Relaxed surfaces of Nb7Sn (Fmmm)

Miller indices refer to the conventional cell with roughly a = 5.2 Å, b = 15.1 Å, c = 15.1 Å. A slab's termination, or an adsorbate's site, needn't be the most stable one. Unless it was free, the lattice is the bulk crystal's, which may come from another functional.

A (001) slab (56 Nb and 8 Sn atoms), relaxed in RPBE with the first 40 atoms held:
64
Lattice="5.3451 0 0 0 15.7475 0 0 0 29.5924" pbc="T T F"
Nb 1.38 0 11.093
Nb 3.965 0 11.093
Nb 2.673 2.808 11.093
Nb 0 5.066 11.093
Nb 1.293 7.874 11.093
Nb 4.052 7.874 11.093
Nb 0 10.681 11.093
Nb 2.673 12.94 11.093
Nb 0 2.637 12.524
Nb 2.673 5.237 12.524
Nb 2.673 10.511 12.524
Nb 0 13.111 12.524
Nb 2.673 1.58 13.526
Nb 0 6.294 13.526
Nb 0 9.454 13.526
Nb 2.673 14.167 13.526
Sn 0 0 13.645
Sn 2.673 7.874 13.645
Nb 1.336 3.937 14.796
Nb 4.009 3.937 14.796
Nb 1.336 11.811 14.796
Nb 4.009 11.811 14.796
Sn 2.673 0 15.947
Sn 0 7.874 15.947
Nb 0 1.58 16.066
Nb 2.673 6.294 16.066
Nb 2.673 9.454 16.066
Nb 0 14.167 16.066
Nb 2.673 2.637 17.068
Nb 0 5.237 17.068
Nb 0 10.511 17.068
Nb 2.673 13.111 17.068
Nb 1.293 0 18.499
Nb 4.052 0 18.499
Nb 0 2.808 18.499
Nb 2.673 5.066 18.499
Nb 1.38 7.874 18.499
Nb 3.965 7.874 18.499
Nb 2.673 10.681 18.499
Nb 0 12.94 18.499
Nb 1.336 11.811 7.917
Nb 4.009 11.811 7.917
Sn 0 0.078 8.298
Sn 2.673 7.796 8.298
Nb 0 9.311 8.661
Nb 2.673 14.31 8.661
Nb 2.673 1.363 8.867
Nb 0 6.51 8.867
Nb 0 2.616 9.764
Nb 2.673 5.258 9.764
Nb 2.673 10.304 9.795
Nb 0 13.318 9.795
Nb 2.673 2.43 19.797
Nb 0 5.444 19.797
Nb 0 10.489 19.829
Nb 2.673 13.132 19.829
Nb 2.673 9.237 20.726
Nb 0 14.384 20.726
Nb 0 1.437 20.931
Nb 2.673 6.437 20.931
Sn 0 7.952 21.294
Sn 2.673 15.67 21.294
Nb 1.336 3.937 21.676
Nb 4.009 3.937 21.676

A (001) slab (56 Nb and 8 Sn atoms), relaxed in RPBE with the first 34 atoms held:
64
Lattice="5.3451 0 0 0 15.7475 0 0 0 29.5924" pbc="T T F"
Nb 1.336 11.811 6.667
Nb 4.009 11.811 6.667
Sn 0 0.078 7.048
Sn 2.673 7.796 7.048
Nb 0 9.311 7.411
Nb 2.673 14.31 7.411
Nb 2.673 1.363 7.617
Nb 0 6.51 7.617
Nb 0 2.616 8.514
Nb 2.673 5.258 8.514
Nb 2.673 10.304 8.545
Nb 0 13.318 8.545
Nb 1.38 0 9.843
Nb 3.965 0 9.843
Nb 2.673 2.808 9.843
Nb 0 5.066 9.843
Nb 1.293 7.874 9.843
Nb 4.052 7.874 9.843
Nb 0 10.681 9.843
Nb 2.673 12.94 9.843
Nb 0 2.637 11.274
Nb 2.673 5.237 11.274
Nb 2.673 10.511 11.274
Nb 0 13.111 11.274
Nb 2.673 1.58 12.276
Nb 0 6.294 12.276
Nb 0 9.454 12.276
Nb 2.673 14.167 12.276
Sn 0 0 12.395
Sn 2.673 7.874 12.395
Nb 1.336 3.937 13.546
Nb 4.009 3.937 13.546
Nb 1.336 11.811 13.546
Nb 4.009 11.811 13.546
Sn 2.673 0.178 14.732
Sn 0 7.696 14.732
Nb 2.673 9.292 14.81
Nb 0 14.329 14.81
Nb 0 1.763 14.93
Nb 2.673 6.11 14.93
Nb 0 10.375 15.687
Nb 2.673 13.247 15.687
Nb 2.673 2.848 15.963
Nb 0 5.025 15.963
Nb 2.673 10.726 17.068
Nb 0 12.895 17.068
Nb 1.379 7.877 17.278
Nb 3.966 7.877 17.278
Nb 1.293 15.745 17.278
Nb 4.052 15.745 17.278
Nb 0 2.945 17.749
Nb 2.673 4.929 17.749
Nb 0 10.663 18.52
Nb 2.673 12.959 18.52
Nb 2.673 2.102 18.773
Nb 0 5.772 18.773
Nb 2.673 9.427 19.422
Nb 0 14.194 19.422
Nb 0 1.211 19.849
Nb 2.673 6.662 19.849
Sn 0 8.301 20.181
Sn 2.673 15.32 20.181
Nb 1.336 3.937 20.32
Nb 4.009 3.937 20.32

A (001) slab with O added as an adsorbate (112 Nb, 1 O and 16 Sn atoms), relaxed in RPBE with the first 68 atoms held:
129
Lattice="10.6902 0 0 0 15.7475 0 0 0 29.5924" pbc="T T F"
Nb 1.336 11.811 6.667
Nb 4.009 11.811 6.667
Nb 6.681 11.811 6.667
Nb 9.354 11.811 6.667
Sn 0 0.078 7.048
Sn 5.345 0.078 7.048
Sn 2.673 7.796 7.048
Sn 8.018 7.796 7.048
Nb 0 9.311 7.411
Nb 5.345 9.311 7.411
Nb 2.673 14.31 7.411
Nb 8.018 14.31 7.411
Nb 2.673 1.363 7.617
Nb 8.018 1.363 7.617
Nb 0 6.51 7.617
Nb 5.345 6.51 7.617
Nb 0 2.616 8.514
Nb 5.345 2.616 8.514
Nb 2.673 5.258 8.514
Nb 8.018 5.258 8.514
Nb 2.673 10.304 8.545
Nb 8.018 10.304 8.545
Nb 0 13.318 8.545
Nb 5.345 13.318 8.545
Nb 1.38 0 9.843
Nb 3.965 0 9.843
Nb 6.725 0 9.843
Nb 9.31 0 9.843
Nb 2.673 2.808 9.843
Nb 8.018 2.808 9.843
Nb 0 5.066 9.843
Nb 5.345 5.066 9.843
Nb 1.293 7.874 9.843
Nb 4.052 7.874 9.843
Nb 6.638 7.874 9.843
Nb 9.398 7.874 9.843
Nb 0 10.681 9.843
Nb 5.345 10.681 9.843
Nb 2.673 12.94 9.843
Nb 8.018 12.94 9.843
Nb 0 2.637 11.274
Nb 5.345 2.637 11.274
Nb 2.673 5.237 11.274
Nb 8.018 5.237 11.274
Nb 2.673 10.511 11.274
Nb 8.018 10.511 11.274
Nb 0 13.111 11.274
Nb 5.345 13.111 11.274
Nb 2.673 1.58 12.276
Nb 8.018 1.58 12.276
Nb 0 6.294 12.276
Nb 5.345 6.294 12.276
Nb 0 9.454 12.276
Nb 5.345 9.454 12.276
Nb 2.673 14.167 12.276
Nb 8.018 14.167 12.276
Sn 0 0 12.395
Sn 5.345 0 12.395
Sn 2.673 7.874 12.395
Sn 8.018 7.874 12.395
Nb 1.336 3.937 13.546
Nb 4.009 3.937 13.546
Nb 6.681 3.937 13.546
Nb 9.354 3.937 13.546
Nb 1.336 11.811 13.546
Nb 4.009 11.811 13.546
Nb 6.681 11.811 13.546
Nb 9.354 11.811 13.546
Sn 2.673 0.215 14.742
Sn 8.018 0.158 14.736
Sn 0.008 7.692 14.739
Sn 5.335 7.681 14.738
Nb 2.672 9.28 14.773
Nb 8.018 9.294 14.82
Nb 0.004 14.333 14.8
Nb 5.341 14.336 14.785
Nb 0.001 1.765 14.948
Nb 8.019 6.11 14.926
Nb 5.344 1.762 14.952
Nb 2.67 6.116 14.971
Nb 5.369 10.357 15.665
Nb 10.666 10.378 15.673
Nb 8.025 13.205 15.677
Nb 2.664 13.294 15.65
Nb 8.017 2.826 15.947
Nb 2.671 2.868 16.001
Nb 5.35 5.022 15.971
Nb 10.685 5.026 15.969
Nb 2.675 10.761 16.944
Nb 5.339 12.889 17.009
Nb 8.018 10.692 17.125
Nb 0.002 12.904 17.058
Nb 1.4 7.938 17.302
Nb 3.946 7.938 17.302
Nb 6.705 7.879 17.288
Nb 9.33 7.88 17.29
Nb 1.304 15.742 17.297
Nb 4.047 15.724 17.298
Nb 6.629 15.698 17.279
Nb 9.394 15.712 17.283
Nb 8.017 4.938 17.723
Nb 5.351 2.922 17.752
Nb 10.683 2.928 17.755
Nb 2.672 4.932 17.767
Nb 0.036 10.659 18.503
Nb 5.317 10.681 18.51
Nb 2.671 12.928 18.503
Nb 8.005 12.992 18.485
Nb 8.021 2.072 18.726
Nb 5.39 5.793 18.758
Nb 10.646 5.794 18.756
Nb 2.671 2.139 18.861
Nb 8.016 9.336 19.445
Nb 2.675 9.742 19.447
Nb 5.334 14.051 19.438
Nb 0.004 14.163 19.436
Nb 5.359 1.171 19.815
Nb 10.678 1.185 19.843
Nb 2.673 6.602 19.838
Nb 8.02 6.704 19.881
Sn 0.088 8.327 20.17
Sn 5.257 8.334 20.165
Sn 2.689 15.295 20.159
Sn 7.998 15.317 20.165
Nb 1.225 3.933 20.326
Nb 4.116 3.93 20.316
Nb 6.76 3.933 20.329
Nb 9.277 3.949 20.348
O 2.674 5.049 21.265

A (001) slab with O added as an adsorbate (112 Nb, 1 O and 16 Sn atoms), relaxed in RPBE with the first 68 atoms held:
129
Lattice="10.6902 0 0 0 15.7475 0 0 0 29.5924" pbc="T T F"
Nb 1.336 11.811 6.667
Nb 4.009 11.811 6.667
Nb 6.681 11.811 6.667
Nb 9.354 11.811 6.667
Sn 0 0.078 7.048
Sn 5.345 0.078 7.048
Sn 2.673 7.796 7.048
Sn 8.018 7.796 7.048
Nb 0 9.311 7.411
Nb 5.345 9.311 7.411
Nb 2.673 14.31 7.411
Nb 8.018 14.31 7.411
Nb 2.673 1.363 7.617
Nb 8.018 1.363 7.617
Nb 0 6.51 7.617
Nb 5.345 6.51 7.617
Nb 0 2.616 8.514
Nb 5.345 2.616 8.514
Nb 2.673 5.258 8.514
Nb 8.018 5.258 8.514
Nb 2.673 10.304 8.545
Nb 8.018 10.304 8.545
Nb 0 13.318 8.545
Nb 5.345 13.318 8.545
Nb 1.38 0 9.843
Nb 3.965 0 9.843
Nb 6.725 0 9.843
Nb 9.31 0 9.843
Nb 2.673 2.808 9.843
Nb 8.018 2.808 9.843
Nb 0 5.066 9.843
Nb 5.345 5.066 9.843
Nb 1.293 7.874 9.843
Nb 4.052 7.874 9.843
Nb 6.638 7.874 9.843
Nb 9.398 7.874 9.843
Nb 0 10.681 9.843
Nb 5.345 10.681 9.843
Nb 2.673 12.94 9.843
Nb 8.018 12.94 9.843
Nb 0 2.637 11.274
Nb 5.345 2.637 11.274
Nb 2.673 5.237 11.274
Nb 8.018 5.237 11.274
Nb 2.673 10.511 11.274
Nb 8.018 10.511 11.274
Nb 0 13.111 11.274
Nb 5.345 13.111 11.274
Nb 2.673 1.58 12.276
Nb 8.018 1.58 12.276
Nb 0 6.294 12.276
Nb 5.345 6.294 12.276
Nb 0 9.454 12.276
Nb 5.345 9.454 12.276
Nb 2.673 14.167 12.276
Nb 8.018 14.167 12.276
Sn 0 0 12.395
Sn 5.345 0 12.395
Sn 2.673 7.874 12.395
Sn 8.018 7.874 12.395
Nb 1.336 3.937 13.546
Nb 4.009 3.937 13.546
Nb 6.681 3.937 13.546
Nb 9.354 3.937 13.546
Nb 1.336 11.811 13.546
Nb 4.009 11.811 13.546
Nb 6.681 11.811 13.546
Nb 9.354 11.811 13.546
Nb 2.677 9.202 14.733
Nb 10.68 14.419 14.729
Sn 2.664 0.29 14.774
Sn 8.029 0.271 14.777
Sn 0.023 7.578 14.774
Sn 5.354 7.607 14.772
Nb 8.024 9.186 14.79
Nb 5.332 14.433 14.793
Nb 0.003 1.782 15.029
Nb 5.348 1.791 14.989
Nb 2.684 6.083 15.03
Nb 8.028 6.069 15.007
Nb 10.671 10.249 15.562
Nb 5.353 10.285 15.592
Nb 7.985 13.339 15.593
Nb 2.665 13.365 15.563
Nb 2.698 2.902 16.034
Nb 8.008 2.898 16.021
Nb 0.026 4.961 16.029
Nb 5.354 4.985 16.014
Nb 2.65 10.784 16.723
Nb 10.667 12.835 16.715
Nb 7.982 10.743 16.839
Nb 5.333 12.881 16.846
Nb 9.267 7.911 17.296
Nb 3.895 8.027 17.301
Nb 1.283 15.601 17.343
Nb 4.041 15.677 17.339
Nb 6.636 15.689 17.328
Nb 6.685 7.948 17.364
Nb 1.338 8.05 17.379
Nb 9.415 15.563 17.356
Nb 0.008 2.874 17.785
Nb 5.337 2.899 17.793
Nb 7.986 4.914 17.838
Nb 2.656 4.991 17.799
Nb 5.223 10.787 18.466
Nb 10.638 10.763 18.485
Nb 2.621 12.847 18.491
Nb 8.061 12.815 18.476
Nb 7.988 2.044 18.828
Nb 2.655 2.098 18.85
Nb 5.259 5.811 18.792
Nb 10.617 5.78 18.802
Nb 7.912 9.666 19.398
Nb 5.335 13.965 19.407
Nb 2.534 10.027 19.498
Nb 0.041 13.562 19.502
Nb 10.659 1.068 19.73
Nb 2.553 6.801 19.718
Nb 7.842 6.625 19.792
Nb 5.332 1.117 19.855
O 1.29 11.797 19.85
Sn 5.174 8.434 20.106
Sn 10.556 8.359 20.13
Sn 2.671 15.249 20.139
Sn 8.064 15.162 20.128
Nb 1.181 3.987 20.301
Nb 9.255 3.727 20.362
Nb 4.025 3.838 20.362
Nb 6.512 3.915 20.472

A (001) slab (112 Nb and 16 Sn atoms), relaxed in RPBE with the first 68 atoms held:
128
Lattice="10.6902 0 0 0 15.7475 0 0 0 29.5924" pbc="T T F"
Nb 1.336 11.811 6.667
Nb 4.009 11.811 6.667
Nb 6.681 11.811 6.667
Nb 9.354 11.811 6.667
Sn 0 0.078 7.048
Sn 5.345 0.078 7.048
Sn 2.673 7.796 7.048
Sn 8.018 7.796 7.048
Nb 0 9.311 7.411
Nb 5.345 9.311 7.411
Nb 2.673 14.31 7.411
Nb 8.018 14.31 7.411
Nb 2.673 1.363 7.617
Nb 8.018 1.363 7.617
Nb 0 6.51 7.617
Nb 5.345 6.51 7.617
Nb 0 2.616 8.514
Nb 5.345 2.616 8.514
Nb 2.673 5.258 8.514
Nb 8.018 5.258 8.514
Nb 2.673 10.304 8.545
Nb 8.018 10.304 8.545
Nb 0 13.318 8.545
Nb 5.345 13.318 8.545
Nb 1.38 0 9.843
Nb 3.965 0 9.843
Nb 6.725 0 9.843
Nb 9.31 0 9.843
Nb 2.673 2.808 9.843
Nb 8.018 2.808 9.843
Nb 0 5.066 9.843
Nb 5.345 5.066 9.843
Nb 1.293 7.874 9.843
Nb 4.052 7.874 9.843
Nb 6.638 7.874 9.843
Nb 9.398 7.874 9.843
Nb 0 10.681 9.843
Nb 5.345 10.681 9.843
Nb 2.673 12.94 9.843
Nb 8.018 12.94 9.843
Nb 0 2.637 11.274
Nb 5.345 2.637 11.274
Nb 2.673 5.237 11.274
Nb 8.018 5.237 11.274
Nb 2.673 10.511 11.274
Nb 8.018 10.511 11.274
Nb 0 13.111 11.274
Nb 5.345 13.111 11.274
Nb 2.673 1.58 12.276
Nb 8.018 1.58 12.276
Nb 0 6.294 12.276
Nb 5.345 6.294 12.276
Nb 0 9.454 12.276
Nb 5.345 9.454 12.276
Nb 2.673 14.167 12.276
Nb 8.018 14.167 12.276
Sn 0 0 12.395
Sn 5.345 0 12.395
Sn 2.673 7.874 12.395
Sn 8.018 7.874 12.395
Nb 1.336 3.937 13.546
Nb 4.009 3.937 13.546
Nb 6.681 3.937 13.546
Nb 9.354 3.937 13.546
Nb 1.336 11.811 13.546
Nb 4.009 11.811 13.546
Nb 6.681 11.811 13.546
Nb 9.354 11.811 13.546
Sn 2.677 0.202 14.732
Sn 8.018 0.155 14.74
Sn 0.001 7.711 14.738
Sn 5.34 7.685 14.735
Nb 2.672 9.298 14.773
Nb 8.016 9.297 14.834
Nb 0.001 14.323 14.817
Nb 5.346 14.323 14.788
Nb 5.35 1.759 14.941
Nb 10.687 1.766 14.929
Nb 8.019 6.105 14.924
Nb 2.669 6.121 14.952
Nb 5.376 10.358 15.673
Nb 10.657 10.405 15.693
Nb 8.036 13.196 15.698
Nb 2.657 13.288 15.663
Nb 8.018 2.842 15.951
Nb 2.672 2.857 15.971
Nb 5.351 5.018 15.961
Nb 10.687 5.029 15.953
Nb 2.676 10.761 16.969
Nb 5.343 12.881 17.02
Nb 0.001 12.915 17.111
Nb 8.016 10.692 17.154
Nb 1.301 0.007 17.28
Nb 1.392 7.938 17.282
Nb 3.953 7.933 17.286
Nb 6.71 7.856 17.286
Nb 9.324 7.863 17.29
Nb 4.059 15.717 17.282
Nb 6.631 15.706 17.284
Nb 9.389 15.74 17.289
Nb 5.343 2.932 17.74
Nb 0.005 2.952 17.747
Nb 2.673 4.955 17.729
Nb 8.015 4.916 17.751
Nb 0.038 10.618 18.507
Nb 5.323 10.664 18.518
Nb 2.677 12.927 18.521
Nb 8 13.015 18.505
Nb 2.665 2.124 18.782
Nb 8.027 2.103 18.751
Nb 5.36 5.767 18.769
Nb 10.675 5.779 18.754
Nb 8.02 9.301 19.441
Nb 5.342 14.046 19.442
Nb 0 14.25 19.432
Nb 2.677 9.706 19.453
Nb 2.676 6.71 19.749
Nb 5.344 1.202 19.793
Nb 10.684 1.252 19.855
Nb 8.016 6.612 19.885
Sn 0.066 8.289 20.189
Sn 5.284 8.304 20.174
Sn 2.706 15.317 20.153
Sn 7.98 15.344 20.182
Nb 6.711 3.892 20.347
Nb 1.308 3.997 20.298
Nb 4.02 3.969 20.27
Nb 9.346 3.935 20.383
